Relaxed surfaces of Sr8Ti5Tc3O24 (Pmmm)

Miller indices refer to the conventional cell with roughly a = 5.6 Å, b = 11.1 Å, c = 7.9 Å. A slab's termination, or an adsorbate's site, needn't be the most stable one. Unless it was free, the lattice is the bulk crystal's, which may come from another functional.

A (001) slab (96 O, 32 Sr, 12 Tc and 20 Ti atoms), relaxed in r2SCAN+U with the first 80 atoms held:
160
Lattice="5.5593 0 0 0 22.2429 0 0 0 29.1715" pbc="T T F"
Ti 0 0 11.629
O 1.372 1.374 11.629
O 4.187 1.374 11.629
Tc 2.78 2.776 11.629
O 1.38 4.184 11.629
O 4.179 4.184 11.629
Ti 0 5.561 11.629
O 1.38 6.937 11.629
O 4.179 6.937 11.629
Tc 2.78 8.346 11.629
O 1.372 9.748 11.629
O 4.187 9.748 11.629
Ti 0 11.121 11.629
O 1.372 12.495 11.629
O 4.187 12.495 11.629
Tc 2.78 13.897 11.629
O 1.38 15.306 11.629
O 4.179 15.306 11.629
Ti 0 16.682 11.629
O 1.38 18.059 11.629
O 4.179 18.059 11.629
Tc 2.78 19.467 11.629
O 1.372 20.869 11.629
O 4.187 20.869 11.629
O 0 0 13.601
Sr 2.78 0 13.606
Sr 0 2.765 13.601
O 2.78 2.765 13.614
O 0 5.561 13.575
Sr 2.78 5.561 13.594
Sr 0 8.357 13.601
O 2.78 8.356 13.614
O 0 11.121 13.601
Sr 2.78 11.121 13.606
Sr 0 13.886 13.601
O 2.78 13.887 13.614
O 0 16.682 13.575
Sr 2.78 16.682 13.594
Sr 0 19.478 13.601
O 2.78 19.477 13.614
Ti 0 0 15.557
O 1.389 1.385 15.557
O 4.17 1.385 15.557
Ti 2.78 2.767 15.557
O 1.402 4.151 15.557
O 4.157 4.151 15.557
Tc 0 5.561 15.557
O 1.402 6.971 15.557
O 4.157 6.971 15.557
Ti 2.78 8.355 15.557
O 1.389 9.737 15.557
O 4.17 9.737 15.557
Ti 0 11.121 15.557
O 1.389 12.506 15.557
O 4.17 12.506 15.557
Ti 2.78 13.888 15.557
O 1.402 15.272 15.557
O 4.157 15.272 15.557
Tc 0 16.682 15.557
O 1.402 18.092 15.557
O 4.157 18.092 15.557
Ti 2.78 19.476 15.557
O 1.389 20.858 15.557
O 4.17 20.858 15.557
O 0 0 17.514
Sr 2.78 0 17.509
Sr 0 2.765 17.514
O 2.78 2.765 17.5
O 0 5.561 17.54
Sr 2.78 5.561 17.521
Sr 0 8.357 17.514
O 2.78 8.356 17.5
O 0 11.121 17.514
Sr 2.78 11.121 17.509
Sr 0 13.886 17.514
O 2.78 13.887 17.5
O 0 16.682 17.54
Sr 2.78 16.682 17.521
Sr 0 19.478 17.514
O 2.78 19.477 17.5
O 1.39 1.383 7.732
O 4.169 1.383 7.732
O 1.406 4.145 7.731
O 4.153 4.145 7.731
O 1.406 6.977 7.731
O 4.153 6.977 7.731
O 1.39 9.738 7.732
O 4.169 9.738 7.732
O 1.39 12.505 7.732
O 4.169 12.505 7.732
O 1.406 15.266 7.731
O 4.153 15.266 7.731
O 1.406 18.098 7.731
O 4.153 18.098 7.731
O 1.39 20.86 7.732
O 4.169 20.86 7.732
Ti 0 0 7.815
Ti 2.78 2.756 7.807
Tc 0 5.561 7.752
Ti 2.78 8.366 7.807
Ti 0 11.121 7.815
Ti 2.78 13.877 7.807
Tc 0 16.682 7.752
Ti 2.78 19.487 7.807
Sr 2.78 0 9.533
Sr 0 2.778 9.522
Sr 2.78 5.561 9.512
Sr 0 8.343 9.522
Sr 2.78 11.121 9.533
Sr 0 13.9 9.522
Sr 2.78 16.682 9.512
Sr 0 19.465 9.522
O 0 0 9.644
O 2.78 2.764 9.643
O 0 5.561 9.64
O 2.78 8.357 9.643
O 0 11.121 9.644
O 2.78 13.885 9.643
O 0 16.682 9.64
O 2.78 19.479 9.643
O 1.374 1.374 19.513
O 4.186 1.374 19.513
Tc 2.78 2.776 19.531
O 1.378 4.185 19.516
O 4.181 4.185 19.516
O 1.378 6.937 19.516
O 4.181 6.937 19.516
Tc 2.78 8.346 19.531
O 1.374 9.747 19.513
O 4.186 9.747 19.513
O 1.374 12.496 19.513
O 4.186 12.496 19.513
Tc 2.78 13.897 19.531
O 1.378 15.306 19.516
O 4.181 15.306 19.516
O 1.378 18.058 19.516
O 4.181 18.058 19.516
Tc 2.78 19.467 19.531
O 1.374 20.869 19.513
O 4.186 20.869 19.513
Ti 0 0 19.554
Ti 0 5.561 19.556
Ti 0 11.121 19.554
Ti 0 16.682 19.556
Sr 2.78 0 21.268
Sr 0 2.779 21.265
Sr 2.78 5.561 21.264
Sr 0 8.343 21.265
Sr 2.78 11.121 21.268
Sr 0 13.9 21.265
Sr 2.78 16.682 21.264
Sr 0 19.464 21.265
O 0 0 21.466
O 2.78 2.771 21.521
O 0 5.561 21.465
O 2.78 8.35 21.521
O 0 11.121 21.466
O 2.78 13.893 21.521
O 0 16.682 21.465
O 2.78 19.472 21.521

A (001) slab (96 O, 32 Sr, 12 Tc and 20 Ti atoms), relaxed in r2SCAN+U with the first 80 atoms held:
160
Lattice="5.5593 0 0 0 22.2429 0 0 0 29.1684" pbc="T T F"
O 0 0 11.639
Sr 2.78 0 11.634
Sr 0 2.765 11.639
O 2.78 2.765 11.626
Sr 2.78 5.561 11.646
Sr 0 8.357 11.639
O 2.78 8.356 11.626
O 0 11.121 11.639
Sr 2.78 11.121 11.634
Sr 0 13.886 11.639
O 2.78 13.887 11.626
Sr 2.78 16.682 11.646
Sr 0 19.478 11.639
O 2.78 19.477 11.626
O 0 5.561 11.665
O 0 16.682 11.665
Ti 0 0 13.611
O 1.372 1.374 13.611
O 4.187 1.374 13.611
Tc 2.78 2.776 13.611
O 1.38 4.184 13.611
O 4.179 4.184 13.611
Ti 0 5.561 13.611
O 1.38 6.937 13.611
O 4.179 6.937 13.611
Tc 2.78 8.346 13.611
O 1.372 9.748 13.611
O 4.187 9.748 13.611
Ti 0 11.121 13.611
O 1.372 12.495 13.611
O 4.187 12.495 13.611
Tc 2.78 13.897 13.611
O 1.38 15.306 13.611
O 4.179 15.306 13.611
Ti 0 16.682 13.611
O 1.38 18.059 13.611
O 4.179 18.059 13.611
Tc 2.78 19.467 13.611
O 1.372 20.869 13.611
O 4.187 20.869 13.611
O 0 0 15.583
Sr 2.78 0 15.588
Sr 0 2.765 15.583
O 2.78 2.765 15.597
O 0 5.561 15.557
Sr 2.78 5.561 15.576
Sr 0 8.357 15.583
O 2.78 8.356 15.597
O 0 11.121 15.583
Sr 2.78 11.121 15.588
Sr 0 13.886 15.583
O 2.78 13.887 15.597
O 0 16.682 15.557
Sr 2.78 16.682 15.576
Sr 0 19.478 15.583
O 2.78 19.477 15.597
Ti 0 0 17.54
O 1.389 1.385 17.54
O 4.17 1.385 17.54
Ti 2.78 2.767 17.54
O 1.402 4.151 17.54
O 4.157 4.151 17.54
Tc 0 5.561 17.54
O 1.402 6.971 17.54
O 4.157 6.971 17.54
Ti 2.78 8.355 17.54
O 1.389 9.737 17.54
O 4.17 9.737 17.54
Ti 0 11.121 17.54
O 1.389 12.506 17.54
O 4.17 12.506 17.54
Ti 2.78 13.888 17.54
O 1.402 15.272 17.54
O 4.157 15.272 17.54
Tc 0 16.682 17.54
O 1.402 18.092 17.54
O 4.157 18.092 17.54
Ti 2.78 19.476 17.54
O 1.389 20.858 17.54
O 4.17 20.858 17.54
O 0 5.561 7.646
O 0 16.682 7.646
O 0 0 7.717
O 2.78 2.742 7.708
O 2.78 8.379 7.708
O 0 11.121 7.717
O 2.78 13.864 7.708
O 2.78 19.5 7.708
Sr 2.78 0 7.912
Sr 0 2.776 7.913
Sr 2.78 5.561 7.915
Sr 0 8.346 7.913
Sr 2.78 11.121 7.912
Sr 0 13.897 7.913
Sr 2.78 16.682 7.915
Sr 0 19.467 7.913
Ti 0 0 9.626
Ti 2.78 2.762 9.611
O 1.404 4.149 9.648
O 4.155 4.149 9.648
Tc 0 5.561 9.639
O 1.404 6.972 9.648
O 4.155 6.972 9.648
Ti 2.78 8.36 9.611
Ti 0 11.121 9.626
Ti 2.78 13.883 9.611
O 1.404 15.271 9.648
O 4.155 15.271 9.648
Tc 0 16.682 9.639
O 1.404 18.093 9.648
O 4.155 18.093 9.648
Ti 2.78 19.481 9.611
O 1.389 1.385 9.664
O 4.17 1.385 9.664
O 1.389 9.737 9.664
O 4.17 9.737 9.664
O 1.389 12.506 9.664
O 4.17 12.506 9.664
O 1.389 20.858 9.664
O 4.17 20.858 9.664
O 0 0 19.5
O 2.78 2.773 19.521
O 0 5.561 19.515
O 2.78 8.348 19.521
O 0 11.121 19.5
O 2.78 13.895 19.521
O 0 16.682 19.515
O 2.78 19.47 19.521
Sr 2.78 0 19.611
Sr 0 2.772 19.622
Sr 2.78 5.561 19.634
Sr 0 8.35 19.622
Sr 2.78 11.121 19.611
Sr 0 13.893 19.622
Sr 2.78 16.682 19.634
Sr 0 19.471 19.622
Ti 0 0 21.345
Ti 0 11.121 21.345
O 1.372 1.371 21.429
O 4.188 1.371 21.429
Tc 2.78 2.775 21.409
O 1.374 4.187 21.43
O 4.185 4.187 21.43
Ti 0 5.561 21.351
O 1.374 6.934 21.43
O 4.185 6.934 21.43
Tc 2.78 8.347 21.409
O 1.372 9.751 21.429
O 4.188 9.751 21.429
O 1.372 12.492 21.429
O 4.188 12.492 21.429
Tc 2.78 13.896 21.409
O 1.374 15.309 21.43
O 4.185 15.309 21.43
Ti 0 16.682 21.351
O 1.374 18.055 21.43
O 4.185 18.055 21.43
Tc 2.78 19.468 21.409
O 1.372 20.872 21.429
O 4.188 20.872 21.429

A (010) slab (48 O, 16 Sr, 6 Tc and 10 Ti atoms), relaxed in r2SCAN+U with the first 44 atoms held:
80
Lattice="5.5593 0 0 0 7.8573 0 0 0 37.654" pbc="T T F"
O 1.402 0 13.236
O 4.157 0 13.236
O 1.38 3.929 13.269
O 4.179 3.929 13.269
Tc 0 0 14.645
O 0 1.982 14.645
Sr 2.78 1.964 14.645
Ti 0 3.929 14.645
O 0 5.875 14.645
Sr 2.78 5.894 14.645
O 1.38 3.929 16.022
O 4.179 3.929 16.022
O 1.402 0 16.055
O 4.157 0 16.055
Ti 2.78 0 17.44
O 2.78 1.943 17.441
Sr 0 1.957 17.441
Tc 2.78 3.929 17.43
Sr 0 5.901 17.441
O 2.78 5.914 17.441
O 1.389 0 18.821
O 4.17 0 18.821
O 1.372 3.929 18.833
O 4.187 3.929 18.833
Ti 0 0 20.206
O 0 1.957 20.206
Sr 2.78 1.952 20.206
Ti 0 3.929 20.206
O 0 5.901 20.206
Sr 2.78 5.906 20.206
O 1.389 0 21.591
O 4.17 0 21.591
O 1.372 3.929 21.58
O 4.187 3.929 21.58
Ti 2.78 0 22.973
O 2.78 1.943 22.972
Sr 0 1.957 22.971
Tc 2.78 3.929 22.982
Sr 0 5.901 22.971
O 2.78 5.914 22.972
O 1.402 0 24.357
O 4.157 0 24.357
O 1.38 3.929 24.39
O 4.179 3.929 24.39
O 1.685 0 8.038
O 3.896 3.929 8.04
O 5.555 1.957 9.023
O 5.555 5.901 9.023
Ti 0.287 0 9.098
Sr 2.791 1.961 9.087
Ti 5.299 3.929 9.091
Sr 2.791 5.897 9.087
O 3.992 0 10.309
O 1.55 3.929 10.26
O 1.227 0 10.651
O 4.368 3.929 10.658
Ti 2.837 0 11.836
O 2.784 1.943 11.84
Tc 2.776 3.929 11.849
O 2.784 5.914 11.84
Sr 0.033 1.961 11.874
Sr 0.033 5.897 11.874
Sr 2.753 1.954 25.747
Sr 2.753 5.903 25.747
Tc 0.004 0 25.776
O 5.556 1.988 25.782
Ti 5.514 3.929 25.777
O 5.556 5.869 25.782
O 3.973 0 26.973
O 1.623 3.929 26.955
O 1.228 0 27.336
O 4.357 3.929 27.316
Ti 3.035 0 28.546
Sr 0.016 1.966 28.547
Sr 0.016 5.892 28.547
O 2.698 1.919 28.633
Tc 2.568 3.929 28.588
O 2.698 5.938 28.633
O 4.459 0 29.579
O 1.073 3.929 29.666

A (012) slab (96 O, 32 Sr, 12 Tc and 20 Ti atoms, net moment 4 μB), relaxed in r2SCAN+U with the first 64 atoms held:
160
Lattice="5.5593 0 0 0 23.5899 0 0 0 30.2284" pbc="T T F"
O 1.38 5.254 12.332
O 4.179 5.254 12.332
O 1.402 17.017 12.344
O 4.157 17.017 12.344
Tc 2.78 3.926 12.802
Sr 0 9.845 12.802
O 2.78 9.849 12.815
Ti 2.78 15.712 12.805
Sr 0 21.635 12.788
O 2.78 21.63 12.775
O 1.372 2.604 13.269
O 4.187 2.604 13.269
O 1.389 14.409 13.265
O 4.17 14.409 13.265
Ti 0 1.309 13.726
O 0 7.2 13.709
Sr 2.78 7.206 13.727
Ti 0 13.103 13.726
O 0 19.007 13.743
Sr 2.78 19.001 13.725
O 1.372 0.013 14.184
O 4.187 0.013 14.184
O 1.389 11.798 14.187
O 4.17 11.798 14.187
Ti 2.78 10.495 14.648
Sr 0 16.362 14.65
O 2.78 16.358 14.637
Sr 0 4.572 14.665
O 2.78 4.577 14.677
Tc 2.78 22.281 14.651
O 1.402 9.19 15.109
O 4.157 9.19 15.109
O 1.38 20.953 15.12
O 4.179 20.953 15.12
O 0 1.965 15.586
Sr 2.78 1.967 15.59
Tc 0 7.86 15.578
O 0 13.755 15.571
Sr 2.78 13.754 15.566
Ti 0 19.655 15.578
O 1.402 6.531 16.048
O 4.157 6.531 16.048
O 1.38 18.357 16.037
O 4.179 18.357 16.037
Ti 2.78 5.226 16.509
Sr 0 11.148 16.492
O 2.78 11.143 16.479
Tc 2.78 17.029 16.506
Sr 0 22.948 16.507
O 2.78 22.952 16.519
O 1.389 3.923 16.969
O 4.17 3.923 16.969
O 1.372 15.707 16.973
O 4.187 15.707 16.973
Ti 0 2.617 17.43
O 0 8.521 17.448
Sr 2.78 8.514 17.43
Ti 0 14.412 17.43
O 0 20.303 17.413
Sr 2.78 20.31 17.431
O 1.389 1.311 17.892
O 4.17 1.311 17.892
O 1.372 13.117 17.888
O 4.187 13.117 17.888
O 5.552 6.548 7.254
O 5.482 18.365 7.396
Tc 5.555 5.093 8.199
O 0.012 10.863 8.242
Ti 0.027 16.922 8.331
O 0.007 22.684 8.253
Sr 2.767 10.991 8.385
Sr 2.769 22.862 8.384
O 1.483 4.016 8.635
O 4.066 4.021 8.634
O 1.575 15.937 8.558
O 4.187 15.773 8.684
O 2.774 8.542 9.044
Sr 5.548 20.276 9.037
Sr 5.549 8.488 9.124
Tc 2.775 14.476 9.129
O 2.769 20.388 9.108
Ti 2.776 2.668 9.205
O 1.446 1.309 9.382
O 4.112 1.311 9.378
O 4.054 13.001 9.437
O 1.363 13.121 9.384
Ti 5.555 11.762 9.813
Ti 5.555 23.574 9.823
O 0.003 5.842 10.021
O 0.038 17.732 9.999
Sr 2.772 5.933 10.094
Sr 2.792 17.777 10.104
O 4.211 10.487 10.521
O 1.43 10.576 10.505
O 1.412 22.342 10.513
O 4.142 22.344 10.503
Tc 2.78 9.162 10.914
O 2.761 15.021 10.931
Ti 2.776 20.991 10.871
O 2.78 3.199 10.95
Sr 5.557 3.172 10.995
Sr 5.554 14.93 10.99
O 1.341 7.849 11.375
O 4.16 7.802 11.39
O 1.408 19.666 11.414
O 4.168 19.669 11.393
O 5.558 0.741 11.837
Sr 2.777 0.581 11.896
Ti 5.554 6.544 11.884
Sr 2.786 12.376 11.892
O 5.554 12.533 11.864
Tc 0.006 18.366 11.899
Ti 2.779 0.009 18.348
Sr 0 5.95 18.323
Tc 2.781 11.777 18.336
Sr 0 17.772 18.348
O 2.779 5.779 18.387
O 2.778 17.593 18.416
O 1.383 10.478 18.835
O 4.18 10.478 18.829
O 1.406 22.313 18.847
O 4.146 22.306 18.849
Sr 2.779 3.336 19.233
O 0 3.327 19.263
O 5.555 15.126 19.296
Sr 2.778 15.184 19.251
Tc 0 20.972 19.319
Ti -0.001 9.168 19.358
O 1.359 7.809 19.714
O 4.2 7.808 19.712
O 1.392 19.597 19.728
O 4.178 19.586 19.728
Sr 5.558 0.614 20.133
O 2.781 0.708 20.195
Sr 0.002 12.37 20.158
O 2.791 12.45 20.231
Tc 2.779 6.539 20.356
Ti 2.779 18.351 20.442
O 1.324 5.216 20.869
O 4.235 5.215 20.868
O 4.223 17.04 20.853
O 1.321 17.054 20.85
Ti 0 3.863 21.027
Ti 5.558 15.665 21.022
O 5.556 9.774 21.119
Sr 2.779 21.632 21.107
Sr 2.777 9.869 21.233
O 5.558 21.586 21.188
O 1.292 2.51 21.587
O 4.27 2.509 21.589
O 4.278 14.337 21.62
O 1.312 14.355 21.593
Sr 5.557 19.111 21.849
Sr 5.557 7.27 21.853
Ti 2.784 13.276 21.899
Tc 2.78 1.436 22.024
O 2.781 7.481 22.028
O 2.783 19.254 21.997
O 2.763 11.83 22.836
O 2.778 23.57 22.968
